Relaxed structures: Pnma MoO3(100) on I-42d CaGeN2(001)

2 cells of MoO3(100) on 1 of CaGeN2(001), with [011] along [010]; the film is strained by +4.2% and −1.5% in the plane and −1.9% along its normal. The learned potential PET-MAD placed the film on the substrate, for up to three pairs of terminations. DFT then relaxed up to 6 Å on each side of the interface, with the rest of the substrate held and the rest of the film rigid, and the same atoms of each slab alone.

The interface (11 Ca, 11 Ge, 12 Mo, 22 N and 36 O atoms), relaxed in r2SCAN+rVV10:
92
Lattice="5.4352 0 0 0 5.4352 0 0 0 53.76" pbc="T T F"
N 0.778 1.96 6.833
Ca 2.791 2.735 7.218
Ge 0.262 0.447 7.506
N 1.355 4.582 8.218
N 4.088 0.88 8.308
Ca 0.104 2.784 9.154
Ge 2.734 5.411 9.177
N 3.634 4.009 9.996
N 1.813 1.285 10.133
Ca 5.413 0.003 10.957
Ge 2.728 2.687 10.95
N 1.351 3.634 11.799
N 4.066 1.784 11.873
Ca 2.718 0 12.717
Ge 0 2.718 12.717
N 0.928 1.359 13.6
N 4.507 4.076 13.6
Ge 0 0 14.483
Ca 2.718 2.718 14.483
N 4.076 0.928 15.367
N 1.359 4.507 15.367
Ge 2.718 0 16.25
Ca 0 2.718 16.25
N 1.789 1.359 17.134
N 3.646 4.076 17.134
Ca 0 0 18.017
Ge 2.718 2.718 18.017
N 4.076 1.789 18.9
N 1.359 3.646 18.9
Ca 2.718 0 19.784
Ge 0 2.718 19.784
N 0.917 1.35 20.658
N 4.506 4.067 20.656
Ca 2.676 2.74 21.505
Ge 5.408 5.434 21.546
N 3.981 0.93 22.284
N 1.317 4.537 22.48
Ge 2.697 0.046 23.303
Ca 5.428 2.662 23.299
N 1.824 1.482 24.137
N 3.61 4.175 24.24
Ge 3.07 2.566 24.925
N 4.552 1.889 25.519
Ca 0.179 5.428 25.532
O 1.66 0.926 27.24
O 4.697 4.164 27.33
Mo 1.704 1.06 28.94
O 3.171 2.553 28.931
Mo 4.445 3.814 28.982
O 0.482 5.275 29.323
O 0.463 2.541 29.362
O 3.176 5.271 29.408
O 1.93 1.295 31.224
O 4.559 3.916 31.185
O 4.647 1.228 31.475
O 1.864 4.009 31.477
Mo 3.362 0.028 31.702
Mo 0.654 2.733 31.703
O 0.547 2.645 33.365
O 3.264 5.362 33.365
O 3.267 2.643 33.922
O 0.55 5.361 33.922
Mo 0.658 0.01 35.59
Mo 3.376 2.728 35.59
O 1.817 1.302 35.827
O 4.535 4.02 35.827
O 4.529 1.255 36.056
O 1.811 3.973 36.056
O 3.151 2.575 37.902
O 0.434 5.292 37.902
O 0.423 2.533 38.133
O 3.141 5.251 38.133
Mo 4.324 1.085 38.37
Mo 1.607 3.802 38.37
O 4.43 1.175 40.037
O 1.712 3.893 40.037
O 1.712 1.173 40.601
O 4.43 3.891 40.601
Mo 1.612 1.075 42.266
Mo 4.33 3.792 42.266
O 3.11 2.552 42.506
O 0.393 5.27 42.506
O 0.415 2.577 42.724
O 3.132 5.295 42.724
O 1.788 1.242 44.589
O 4.506 3.959 44.589
O 4.533 1.277 44.828
O 1.815 3.995 44.828
Mo 3.331 0.01 45.06
Mo 0.614 2.728 45.06
O 0.496 2.631 46.718
O 3.214 5.348 46.718

The strained slab of Pnma MoO3(100) alone (12 Mo and 36 O atoms), relaxed in r2SCAN+rVV10:
48
Lattice="5.4352 0 0 0 5.4352 0 0 0 33.6" pbc="T T F"
O 1.618 1.123 7.145
O 4.335 3.841 7.145
Mo 1.527 1.013 8.803
Mo 4.245 3.73 8.803
O 2.967 2.544 9.041
O 0.25 5.261 9.041
O 0.291 2.567 9.265
O 3.008 5.284 9.265
O 1.675 1.233 11.129
O 4.393 3.951 11.129
O 4.416 1.271 11.349
O 1.699 3.989 11.349
Mo 0.514 2.716 11.588
Mo 3.232 5.434 11.588
O 0.397 2.626 13.251
O 3.115 5.343 13.251
O 3.118 2.624 13.808
O 0.4 5.341 13.808
Mo 3.226 2.709 15.476
Mo 0.508 5.427 15.476
O 1.667 1.283 15.713
O 4.385 4.001 15.713
O 4.379 1.236 15.942
O 1.662 3.954 15.942
O 3.002 2.556 17.788
O 0.284 5.273 17.788
O 0.274 2.514 18.02
O 2.991 5.232 18.02
Mo 4.174 1.065 18.256
Mo 1.457 3.783 18.256
O 4.28 1.156 19.923
O 1.562 3.873 19.923
O 1.562 1.154 20.487
O 4.28 3.872 20.487
Mo 1.462 1.056 22.152
Mo 4.18 3.773 22.152
O 2.961 2.533 22.393
O 0.243 5.251 22.393
O 0.265 2.558 22.61
O 2.983 5.276 22.61
O 1.639 1.223 24.475
O 4.356 3.94 24.475
O 4.383 1.258 24.714
O 1.665 3.976 24.714
Mo 0.464 2.709 24.947
Mo 3.182 5.427 24.947
O 0.347 2.611 26.605
O 3.064 5.329 26.605
